Relaxed structures from a DFT study of In on W's site at the top of the slip by 1/2[1-11] on (110) in W (Im-3m)

They can include metastable forms and reference structures, such as a clean host or a free molecule. Learned potentials proposed many of the starting structures, and made any amorphous part.

A guest at one site (InW119), relaxed in r2SCAN with the slip held:
120
Lattice="7.3183 -5.1748 0 1.8296 10.3497 0 0.4574 -1.2937 22.5901" pbc="T T T"
W 5.49 -3.882 1.027
W 1.829 -1.293 1.027
W 4.574 -1.294 1.026
W 7.318 -1.294 1.026
W 0.915 1.294 1.028
W 3.659 1.293 1.027
W 6.403 1.293 1.028
W 2.744 3.882 1.024
W 5.488 3.881 1.025
W 8.233 3.881 1.024
W 1.83 6.468 1.026
W 4.575 6.47 1.029
W 7.32 -5.175 3.268
W 3.66 -2.587 3.268
W 6.401 -2.586 3.269
W 2.747 -0.001 3.269
W 5.488 0 3.268
W 8.234 -0.002 3.267
W 1.828 2.587 3.267
W 4.571 2.588 3.268
W 7.317 2.588 3.264
W 3.66 5.175 3.266
W 6.406 5.175 3.268
W 2.743 7.764 3.268
W 5.487 -3.879 5.505
W 1.837 -1.297 5.505
W 4.574 -1.294 5.522
W 7.312 -1.291 5.505
W 0.915 1.294 5.498
W 3.66 1.293 5.505
W 6.401 1.295 5.501
W 2.744 3.884 5.501
W 5.49 3.881 5.508
W 8.234 3.879 5.5
W 1.829 6.468 5.502
W 4.576 6.467 5.502
W 7.304 -5.203 7.709
W 3.669 -2.595 7.735
W 5.48 0.009 7.735
W 8.225 0.012 7.733
W 1.844 2.616 7.709
W 4.578 2.586 7.739
W 7.32 2.583 7.738
W 3.659 5.179 7.737
W 6.398 5.174 7.737
W 2.753 7.751 7.733
W 6.418 -2.601 7.763
W 2.729 0.014 7.763
W 5.439 -3.883 10.033
W 1.852 -1.409 9.972
W 4.575 -1.292 9.962
W 7.295 -1.18 9.971
In 0.917 1.295 10.006
W 3.71 1.292 10.036
W 6.423 1.322 9.993
W 2.727 3.887 9.974
W 5.487 3.881 9.972
W 8.247 3.879 9.975
W 4.555 6.44 9.992
W 1.831 6.468 10.008
W 6.834 -3.863 12.435
W 3.197 -1.274 12.406
W 5.952 -1.309 12.41
W 2.31 1.276 12.436
W 5.043 1.3 12.45
W 7.767 1.278 12.437
W 1.39 3.901 12.434
W 4.123 3.882 12.411
W 6.855 3.877 12.413
W 3.212 6.484 12.434
W 5.936 6.462 12.45
W 2.268 9.035 12.435
W 5.029 -2.584 14.66
W 7.775 -2.589 14.665
W 1.373 0.002 14.665
W 4.117 -0.003 14.661
W 6.865 -0.005 14.674
W 3.202 2.594 14.668
W 5.946 2.59 14.669
W 8.689 2.588 14.667
W 2.29 5.172 14.667
W 5.03 5.173 14.669
W 7.776 5.169 14.667
W 4.113 7.767 14.674
W 6.86 -3.879 16.896
W 3.203 -1.293 16.899
W 5.944 -1.294 16.899
W 2.287 1.292 16.896
W 5.03 1.294 16.899
W 7.775 1.292 16.9
W 1.374 3.88 16.902
W 4.117 3.881 16.902
W 6.862 3.881 16.902
W 3.202 6.47 16.9
W 5.947 6.468 16.9
W 2.286 9.057 16.903
W 5.032 -2.587 19.138
W 7.775 -2.589 19.137
W 1.373 0.001 19.137
W 4.116 0 19.138
W 6.861 0 19.137
W 3.203 2.588 19.139
W 5.946 2.586 19.138
W 8.691 2.588 19.139
W 2.286 5.175 19.138
W 5.031 5.176 19.137
W 7.775 5.175 19.139
W 4.117 7.761 19.138
W 6.862 -3.882 21.379
W 3.201 -1.293 21.379
W 5.945 -1.294 21.379
W 2.287 1.294 21.379
W 5.033 1.293 21.379
W 7.775 1.293 21.379
W 1.371 3.882 21.379
W 4.116 3.881 21.379
W 6.86 3.881 21.379
W 3.204 6.469 21.379
W 5.946 6.469 21.38
W 2.288 9.056 21.378

A guest at one site (InW119), relaxed in r2SCAN with the slip held:
120
Lattice="7.3183 -5.1748 0 1.8296 10.3497 0 0.4574 -1.2937 22.5901" pbc="T T T"
W 5.487 -3.88 1.026
W 1.832 -1.295 1.026
W 4.573 -1.294 1.023
W 7.32 -1.295 1.024
W 0.914 1.293 1.024
W 3.657 1.295 1.025
W 6.402 1.292 1.022
W 2.745 3.882 1.022
W 5.491 3.88 1.025
W 8.234 3.881 1.024
W 1.827 6.471 1.025
W 4.575 6.469 1.023
W 7.319 -5.175 3.257
W 3.659 -2.587 3.281
W 6.399 -2.584 3.259
W 2.748 -0.003 3.26
W 5.49 0.001 3.263
W 8.232 0 3.266
W 1.831 2.589 3.263
W 4.573 2.587 3.267
W 7.316 2.586 3.263
W 3.659 5.175 3.263
W 6.4 5.178 3.26
W 2.749 7.758 3.259
W 5.5 -3.89 5.525
W 1.819 -1.286 5.526
W 4.573 -1.294 5.496
W 7.313 -1.284 5.5
W 0.935 1.322 5.46
W 3.67 1.292 5.502
W 6.4 1.287 5.504
W 2.748 3.887 5.504
W 5.477 3.883 5.501
W 8.214 3.854 5.459
W 1.833 6.459 5.501
W 4.574 6.469 5.497
W 3.659 -2.588 7.74
W 6.379 -2.525 7.746
W 2.808 0 7.748
W 5.5 0.01 7.744
W 8.234 0 7.743
W 1.819 2.578 7.735
W 4.574 2.588 7.741
W 7.329 2.597 7.735
W 3.648 5.164 7.744
W 6.341 5.176 7.748
W 2.77 7.7 7.747
In 7.317 -5.176 7.763
W 5.495 -3.895 9.956
W 1.825 -1.281 9.959
W 4.564 -1.301 10.012
W 7.318 -1.277 9.992
W 3.677 1.292 9.987
W 6.394 1.297 9.985
W 2.755 3.878 9.987
W 5.471 3.882 9.99
W 1.827 6.453 9.99
W 4.583 6.474 10.013
W 0.928 1.353 10.058
W 8.221 3.824 10.059
W 6.857 -3.884 12.436
W 3.19 -1.3 12.418
W 5.946 -1.287 12.432
W 2.29 1.294 12.438
W 5.029 1.289 12.425
W 7.78 1.297 12.417
W 1.369 3.876 12.418
W 4.119 3.888 12.427
W 6.858 3.877 12.442
W 3.202 6.463 12.431
W 5.959 6.476 12.415
W 2.287 9.059 12.437
W 5.029 -2.586 14.667
W 7.777 -2.588 14.669
W 1.375 -0.003 14.669
W 4.119 -0.001 14.669
W 6.864 0 14.665
W 3.202 2.588 14.667
W 5.946 2.587 14.668
W 8.691 2.588 14.67
W 2.284 5.175 14.666
W 5.028 5.176 14.67
W 7.773 5.179 14.67
W 4.118 7.76 14.667
W 6.86 -3.881 16.899
W 3.201 -1.294 16.9
W 5.947 -1.293 16.9
W 2.288 1.293 16.901
W 5.031 1.293 16.898
W 7.775 1.293 16.9
W 1.373 3.881 16.9
W 4.117 3.881 16.899
W 6.86 3.881 16.9
W 3.201 6.469 16.901
W 5.946 6.469 16.9
W 2.287 9.056 16.899
W 5.031 -2.587 19.137
W 7.775 -2.586 19.137
W 1.371 -0.001 19.136
W 4.118 0 19.136
W 6.862 0 19.136
W 3.202 2.586 19.136
W 5.945 2.588 19.138
W 8.69 2.587 19.137
W 2.288 5.174 19.136
W 5.032 5.175 19.137
W 7.777 5.175 19.136
W 4.116 7.763 19.136
W 6.861 -3.882 21.378
W 3.201 -1.293 21.378
W 5.945 -1.294 21.38
W 2.287 1.295 21.376
W 5.032 1.293 21.376
W 7.776 1.293 21.376
W 1.372 3.881 21.376
W 4.117 3.881 21.379
W 6.861 3.881 21.378
W 3.202 6.469 21.377
W 5.947 6.468 21.376
W 2.288 9.056 21.378

A guest at one site (InW119), relaxed in r2SCAN with the slip held:
120
Lattice="7.3183 -5.1748 0 1.8296 10.3497 0 0.4574 -1.2937 22.5901" pbc="T T T"
W 5.484 -3.879 1.017
W 1.834 -1.297 1.017
W 4.574 -1.293 1.037
W 7.313 -1.291 1.017
W 0.915 1.294 1.012
W 3.664 1.291 1.017
W 6.404 1.294 1.02
W 2.746 3.883 1.022
W 5.489 3.881 1.025
W 8.231 3.88 1.023
W 1.829 6.468 1.025
W 4.573 6.468 1.021
W 7.295 -5.206 3.214
W 1.852 2.617 3.213
W 3.659 -2.585 3.256
W 6.416 -2.596 3.28
W 2.733 0.009 3.281
W 5.489 -0.001 3.256
W 8.229 0.01 3.265
W 4.586 2.587 3.264
W 7.312 2.58 3.268
W 3.665 5.183 3.268
W 6.392 5.176 3.265
W 2.748 7.753 3.264
W 5.423 -3.879 5.512
W 1.853 -1.352 5.511
W 4.574 -1.293 5.51
W 7.294 -1.236 5.512
In 0.916 1.295 5.509
W 3.724 1.291 5.511
W 6.413 1.305 5.509
W 2.736 3.87 5.508
W 5.489 3.88 5.513
W 8.241 3.893 5.508
W 1.829 6.468 5.51
W 4.566 6.458 5.51
W 6.418 -2.599 7.731
W 2.729 0.01 7.731
W 8.23 0.009 7.749
W 4.586 2.586 7.749
W 7.315 2.581 7.748
W 3.663 5.181 7.748
W 6.391 5.177 7.749
W 2.747 7.754 7.75
W 7.302 -5.202 7.807
W 3.659 -2.586 7.762
W 5.489 -0.001 7.761
W 1.846 2.615 7.806
W 5.486 -3.88 10.006
W 1.839 -1.294 10.001
W 4.575 -1.294 9.966
W 7.309 -1.293 10.001
W 0.915 1.293 10.007
W 3.662 1.292 10.005
W 6.403 1.292 9.994
W 2.751 3.884 9.989
W 5.487 3.882 9.983
W 8.227 3.878 9.988
W 1.83 6.468 9.987
W 4.574 6.471 9.995
W 6.86 -3.882 12.432
W 3.207 -1.292 12.425
W 5.941 -1.297 12.426
W 2.288 1.296 12.432
W 5.032 1.296 12.43
W 7.777 1.293 12.424
W 1.368 3.881 12.425
W 4.114 3.878 12.42
W 6.864 3.883 12.419
W 3.201 6.47 12.424
W 5.944 6.465 12.433
W 2.292 9.057 12.426
W 5.031 -2.587 14.667
W 7.775 -2.588 14.667
W 1.373 0 14.666
W 4.117 -0.001 14.666
W 6.861 -0.001 14.666
W 3.202 2.588 14.668
W 5.947 2.588 14.663
W 8.69 2.589 14.665
W 2.287 5.174 14.664
W 5.031 5.175 14.664
W 7.775 5.174 14.666
W 4.117 7.763 14.666
W 6.861 -3.882 16.897
W 3.201 -1.294 16.897
W 5.946 -1.293 16.897
W 2.286 1.294 16.898
W 5.033 1.293 16.897
W 7.776 1.294 16.896
W 1.371 3.882 16.898
W 4.117 3.88 16.896
W 6.859 3.882 16.897
W 3.203 6.468 16.897
W 5.946 6.469 16.897
W 2.287 9.056 16.897
W 5.031 -2.588 19.134
W 7.776 -2.587 19.135
W 1.372 0 19.135
W 4.116 0 19.135
W 6.861 0 19.137
W 3.202 2.588 19.132
W 5.946 2.587 19.133
W 8.69 2.587 19.132
W 2.288 5.175 19.133
W 5.031 5.175 19.137
W 7.776 5.174 19.135
W 4.116 7.762 19.135
W 6.859 -3.88 21.377
W 3.205 -1.296 21.376
W 5.945 -1.295 21.374
W 2.287 1.294 21.376
W 5.028 1.296 21.376
W 7.775 1.291 21.372
W 1.374 3.879 21.376
W 4.118 3.883 21.373
W 6.864 3.88 21.376
W 3.199 6.471 21.377
W 5.947 6.47 21.375
W 2.286 9.056 21.375

A guest at one site (InW119), relaxed in r2SCAN with the slip held:
120
Lattice="7.3183 -5.1748 0 1.8296 10.3497 0 0.4574 -1.2937 22.5901" pbc="T T T"
W 5.501 -3.89 1.04
W 1.817 -1.285 1.041
W 4.574 -1.295 1.013
W 7.315 -1.284 1.023
W 0.938 1.325 0.972
W 3.67 1.293 1.022
W 6.398 1.286 1.025
W 2.75 3.889 1.025
W 5.478 3.881 1.022
W 8.211 3.851 0.972
W 1.832 6.459 1.022
W 4.574 6.469 1.013
In 7.318 -5.178 3.272
W 3.659 -2.587 3.271
W 6.381 -2.529 3.271
W 2.811 -0.002 3.269
W 5.498 0.012 3.271
W 8.234 0 3.272
W 1.822 2.574 3.271
W 4.574 2.588 3.272
W 7.326 2.601 3.271
W 3.65 5.162 3.272
W 6.337 5.179 3.27
W 2.767 7.703 3.272
W 5.501 -3.89 5.498
W 1.817 -1.285 5.498
W 4.575 -1.295 5.525
W 7.315 -1.285 5.517
W 3.67 1.293 5.517
W 6.399 1.287 5.514
W 2.75 3.888 5.514
W 5.478 3.881 5.517
W 1.833 6.46 5.516
W 4.573 6.47 5.526
W 0.938 1.325 5.568
W 8.21 3.851 5.568
W 3.66 -2.587 7.733
W 8.233 0 7.749
W 4.574 2.588 7.749
W 7.319 -5.175 7.759
W 6.399 -2.584 7.759
W 2.749 -0.004 7.758
W 5.488 0 7.75
W 1.834 2.589 7.751
W 7.315 2.584 7.752
W 3.659 5.176 7.751
W 6.398 5.18 7.758
W 2.749 7.759 7.759
W 5.486 -3.88 9.987
W 1.832 -1.296 9.986
W 4.574 -1.296 9.995
W 7.321 -1.296 9.987
W 0.913 1.294 9.99
W 3.657 1.296 9.989
W 6.402 1.293 9.994
W 2.745 3.884 9.994
W 5.491 3.879 9.988
W 8.234 3.88 9.989
W 1.828 6.472 9.99
W 4.574 6.47 9.995
W 6.861 -3.88 12.423
W 3.2 -1.293 12.426
W 5.945 -1.293 12.421
W 2.287 1.293 12.425
W 5.032 1.291 12.423
W 7.776 1.292 12.426
W 1.373 3.879 12.424
W 4.117 3.882 12.423
W 6.86 3.882 12.424
W 3.203 6.469 12.424
W 5.947 6.469 12.425
W 2.288 9.057 12.421
W 5.031 -2.588 14.663
W 7.774 -2.586 14.663
W 1.371 0 14.663
W 4.118 0 14.663
W 6.861 0 14.661
W 3.202 2.587 14.662
W 5.945 2.588 14.665
W 8.69 2.587 14.662
W 2.288 5.174 14.663
W 5.032 5.175 14.663
W 7.777 5.174 14.662
W 4.117 7.763 14.663
W 6.861 -3.881 16.896
W 3.2 -1.293 16.895
W 5.945 -1.294 16.897
W 2.287 1.295 16.893
W 5.032 1.293 16.893
W 7.776 1.293 16.893
W 1.372 3.88 16.893
W 4.116 3.882 16.897
W 6.862 3.88 16.895
W 3.201 6.469 16.895
W 5.946 6.468 16.895
W 2.287 9.056 16.895
W 5.031 -2.588 19.131
W 7.778 -2.589 19.133
W 1.372 -0.001 19.133
W 4.114 0.001 19.133
W 6.86 -0.002 19.131
W 3.203 2.589 19.13
W 5.949 2.586 19.133
W 8.69 2.587 19.132
W 2.286 5.177 19.133
W 5.032 5.176 19.131
W 7.773 5.176 19.134
W 4.119 7.76 19.134
W 6.856 -3.878 21.367
W 3.207 -1.297 21.368
W 5.947 -1.293 21.372
W 2.288 1.296 21.372
W 5.031 1.294 21.376
W 7.774 1.292 21.371
W 1.372 3.881 21.376
W 4.116 3.881 21.372
W 6.856 3.884 21.368
W 3.206 6.465 21.368
W 5.946 6.468 21.39
W 2.287 9.056 21.363

A guest at one site (InW119), relaxed in r2SCAN with the slip held:
120
Lattice="7.3183 -5.1748 0 1.8296 10.3497 0 0.4574 -1.2937 22.5901" pbc="T T T"
W 5.422 -3.879 1.028
W 1.853 -1.353 1.028
W 4.574 -1.294 1.028
W 7.294 -1.234 1.028
In 0.916 1.297 1.028
W 3.725 1.29 1.026
W 6.412 1.305 1.028
W 2.736 3.868 1.028
W 5.488 3.88 1.028
W 8.242 3.894 1.028
W 1.829 6.468 1.028
W 4.566 6.457 1.029
W 7.295 -5.206 3.327
W 3.658 -2.586 3.286
W 6.416 -2.596 3.261
W 2.732 0.008 3.261
W 5.49 -0.001 3.286
W 8.23 0.009 3.278
W 1.853 2.617 3.326
W 4.585 2.587 3.277
W 7.313 2.58 3.275
W 3.665 5.182 3.275
W 6.392 5.176 3.277
W 2.748 7.753 3.277
W 5.484 -3.878 5.522
W 1.833 -1.296 5.522
W 4.574 -1.294 5.501
W 7.315 -1.291 5.522
W 0.914 1.294 5.526
W 3.664 1.29 5.521
W 6.404 1.294 5.517
W 2.746 3.883 5.518
W 5.489 3.881 5.514
W 8.231 3.879 5.517
W 1.83 6.468 5.514
W 4.574 6.468 5.517
W 7.318 -5.174 7.749
W 6.4 -2.586 7.748
W 2.747 -0.002 7.747
W 8.235 -0.003 7.747
W 1.831 2.588 7.75
W 4.572 2.589 7.747
W 6.406 5.173 7.748
W 2.742 7.764 7.747
W 3.66 -2.586 7.751
W 5.489 -0.001 7.75
W 7.318 2.586 7.751
W 3.66 5.177 7.752
W 5.489 -3.881 9.988
W 1.829 -1.295 9.988
W 4.574 -1.293 9.988
W 7.319 -1.292 9.989
W 0.914 1.292 9.987
W 3.659 1.293 9.987
W 6.403 1.295 9.982
W 2.746 3.878 9.992
W 5.49 3.883 9.991
W 8.232 3.881 9.993
W 1.829 6.469 9.99
W 4.574 6.469 9.983
W 6.862 -3.88 12.422
W 3.202 -1.295 12.42
W 5.946 -1.294 12.422
W 2.287 1.295 12.421
W 5.033 1.294 12.42
W 7.777 1.291 12.421
W 1.371 3.883 12.424
W 4.116 3.882 12.423
W 6.86 3.881 12.426
W 3.201 6.469 12.422
W 5.946 6.466 12.42
W 2.286 9.057 12.424
W 5.031 -2.587 14.662
W 7.776 -2.588 14.662
W 1.372 0 14.662
W 4.116 0.001 14.66
W 6.86 0 14.664
W 3.202 2.588 14.66
W 5.946 2.587 14.659
W 8.69 2.587 14.66
W 2.287 5.176 14.659
W 5.032 5.175 14.665
W 7.776 5.174 14.661
W 4.117 7.762 14.66
W 6.859 -3.88 16.895
W 3.204 -1.295 16.895
W 5.945 -1.294 16.891
W 2.287 1.294 16.893
W 5.029 1.295 16.894
W 7.775 1.292 16.89
W 1.373 3.879 16.894
W 4.118 3.883 16.891
W 6.863 3.88 16.894
W 3.2 6.47 16.895
W 5.947 6.47 16.892
W 2.287 9.056 16.893
W 5.031 -2.587 19.146
W 7.771 -2.584 19.125
W 1.372 0 19.121
W 4.121 -0.003 19.124
W 6.862 0.001 19.129
W 3.202 2.589 19.13
W 5.946 2.587 19.133
W 8.69 2.586 19.13
W 2.287 5.175 19.133
W 5.03 5.173 19.13
W 7.771 5.178 19.125
W 4.121 7.759 19.125
W 2.31 1.325 21.322
W 2.263 9.024 21.323
W 6.875 -3.891 21.391
W 3.189 -1.284 21.391
W 5.946 -1.295 21.363
W 5.042 1.293 21.373
W 7.769 1.286 21.376
W 1.369 3.891 21.373
W 4.122 3.889 21.376
W 6.85 3.882 21.373
W 3.206 6.459 21.373
W 5.946 6.47 21.364
